Relaxed structures: BaLa5Sb6

Films of BaLa5Sb6 with (010) faces were cut to different thicknesses. Each has the bulk's composition, and bare surfaces. Indices refer to the conventional cell of the ordered crystal (C2/m). On the cubic axes of the simpler crystal in which Ba and La aren't told apart, (010) is of the type {110}. The in-plane lattice was held at the bulk's, and all atoms relaxed.

BaLa5Sb6 (C2/m), relaxed in PBEsol:
{"group": "C2/m", "cell": {"a": 7.988, "b": 13.853, "c": 7.999, "beta": 109.54}, "sites": [["Ba", "2a", 0, 0, 0], ["La", "2d", 0, 0.5, 0.5], ["La", "4g", 0, 0.3321, 0], ["La", "4h", 0, 0.1629, 0.5], ["Sb", "4i", 0.2388, 0.5, 0.2546], ["Sb", "8j", 0.2407, 0.3272, 0.7421]]}

The (010) surface of BaLa5Sb6 (C2/m), 6.9 Å film, relaxed in r2SCAN:
12
Lattice="8.1381 0.0005 0 -2.7178 7.6573 0 0 0 17.788" pbc="T T F"
Sb 5.333 1.786 6.428
Sb 0.087 5.872 6.428
La 0 0 6.729
La 2.71 3.829 6.729
La 4.069 0 8.894
Sb 1.418 1.87 8.894
Ba -1.359 3.829 8.894
Sb 4.002 5.787 8.894
La 0 0 11.059
La 2.71 3.829 11.06
Sb 5.333 1.786 11.36
Sb 0.087 5.872 11.36

The (010) surface of BaLa5Sb6 (C2/m), 6.9 Å film, relaxed in PBEsol:
12
Lattice="7.9989 0.0005 0 -2.6714 7.5276 0 0 0 17.788" pbc="T T F"
Sb 5.234 1.744 6.47
Sb 0.093 5.784 6.47
La 0 0 6.754
La 2.664 3.764 6.753
La 3.999 0 8.894
Sb 1.39 1.841 8.894
Ba -1.336 3.764 8.894
Sb 3.937 5.687 8.894
La 0 0 11.034
La 2.664 3.764 11.035
Sb 5.234 1.744 11.318
Sb 0.093 5.784 11.318

The (010) surface of BaLa5Sb6 (C2/m), 13.9 Å film, relaxed in r2SCAN:
24
Lattice="8.1381 0.0005 0 -2.7178 7.6573 0 0 0 24.7147" pbc="T T F"
Sb 5.257 1.683 6.309
Sb 0.163 5.975 6.309
La 0 0 6.706
La 2.71 3.829 6.711
Ba -1.359 3.829 8.72
Sb 1.416 1.863 8.804
Sb 4.004 5.795 8.804
La 4.069 0 8.871
La 2.71 3.829 11.214
La 0 0 11.256
Sb 5.407 1.874 11.262
Sb 0.013 5.784 11.262
La 4.069 0 13.501
Sb 1.372 1.955 13.453
La -1.359 3.829 13.459
Sb 4.048 5.702 13.453
La 2.71 3.829 15.844
Sb 5.363 1.967 15.911
Sb 0.057 5.691 15.911
Ba 0 0 15.995
La 4.069 0 18.004
La -1.359 3.829 18.009
Sb 1.522 2.147 18.405
Sb 3.898 5.511 18.405

The (010) surface of BaLa5Sb6 (C2/m), 13.9 Å film, relaxed in PBEsol:
24
Lattice="7.9989 0.0005 0 -2.6714 7.5276 0 0 0 24.7147" pbc="T T F"
Sb 4.907 1.28 6.273
Sb 0.421 6.248 6.273
La 0 0 6.798
La 2.664 3.764 6.79
Ba -1.336 3.764 8.72
Sb 1.381 1.851 8.872
Sb 3.947 5.677 8.872
La 3.999 0 9.109
La 0 0 11.24
La 2.664 3.764 11.234
Sb 5.343 1.893 11.262
Sb -0.016 5.635 11.262
La 3.999 0 13.48
Sb 1.32 1.872 13.453
La -1.336 3.764 13.474
Sb 4.007 5.656 13.453
La 2.664 3.764 15.606
Sb 5.282 1.913 15.843
Sb 0.045 5.615 15.843
Ba 0 0 15.995
La 3.999 0 17.925
La -1.336 3.764 17.916
Sb 1.756 2.484 18.441
Sb 3.571 5.044 18.441

The (010) surface of BaLa5Sb6 (C2/m), 20.8 Å film, relaxed in r2SCAN:
36
Lattice="8.1381 0.0005 0 -2.7178 7.6573 0 0 0 31.6414" pbc="T T F"
Sb 4.982 1.292 6.104
Sb 0.438 6.366 6.104
La 0 0 6.631
La 2.71 3.829 6.636
Sb 1.392 1.879 8.697
Ba -1.359 3.829 8.665
Sb 4.029 5.778 8.697
La 4.069 0 8.995
La 0 0 11.225
Sb 5.43 1.9 11.182
La 2.71 3.829 11.162
Sb -0.01 5.758 11.182
Sb 1.391 1.972 13.368
Sb 4.029 5.686 13.368
La 4.069 0 13.519
La -1.359 3.829 13.497
Ba 0 0 15.821
Sb 5.337 1.985 15.821
La 2.71 3.829 15.821
Sb 0.083 5.673 15.821
La 4.069 0 18.123
La -1.359 3.829 18.144
Sb 1.391 1.972 18.274
Sb 4.029 5.686 18.274
La 0 0 20.416
Sb 5.43 1.9 20.46
La 2.71 3.829 20.48
Sb -0.01 5.758 20.46
La 4.069 0 22.646
Sb 1.392 1.879 22.945
Sb 4.029 5.778 22.945
Ba -1.359 3.829 22.977
La 0 0 25.011
La 2.71 3.829 25.006
Sb 4.982 1.292 25.538
Sb 0.438 6.366 25.538

The (010) surface of BaLa5Sb6 (C2/m), 20.8 Å film, relaxed in PBEsol:
36
Lattice="7.9989 0.0005 0 -2.6714 7.5276 0 0 0 31.6414" pbc="T T F"
Sb 4.884 1.252 6.264
Sb 0.444 6.276 6.264
La 0 0 6.775
La 2.664 3.764 6.785
Sb 1.369 1.843 8.836
Ba -1.336 3.764 8.754
Sb 3.958 5.685 8.836
La 3.999 0 9.134
La 2.664 3.764 11.227
La 0 0 11.292
Sb 5.347 1.888 11.255
Sb -0.019 5.64 11.255
Sb 1.369 1.938 13.419
Sb 3.959 5.59 13.419
La -1.336 3.764 13.544
La 3.999 0 13.551
Ba 0 0 15.821
Sb 5.249 1.94 15.821
La 2.664 3.764 15.821
Sb 0.079 5.588 15.821
La 3.999 0 18.09
La -1.336 3.764 18.098
Sb 1.369 1.938 18.223
Sb 3.959 5.59 18.223
La 0 0 20.35
Sb 5.347 1.888 20.386
La 2.664 3.764 20.414
Sb -0.019 5.64 20.386
La 3.999 0 22.507
Sb 1.369 1.843 22.806
Sb 3.958 5.685 22.806
Ba -1.336 3.764 22.887
La 0 0 24.867
La 2.664 3.764 24.857
Sb 4.884 1.252 25.377
Sb 0.444 6.276 25.377
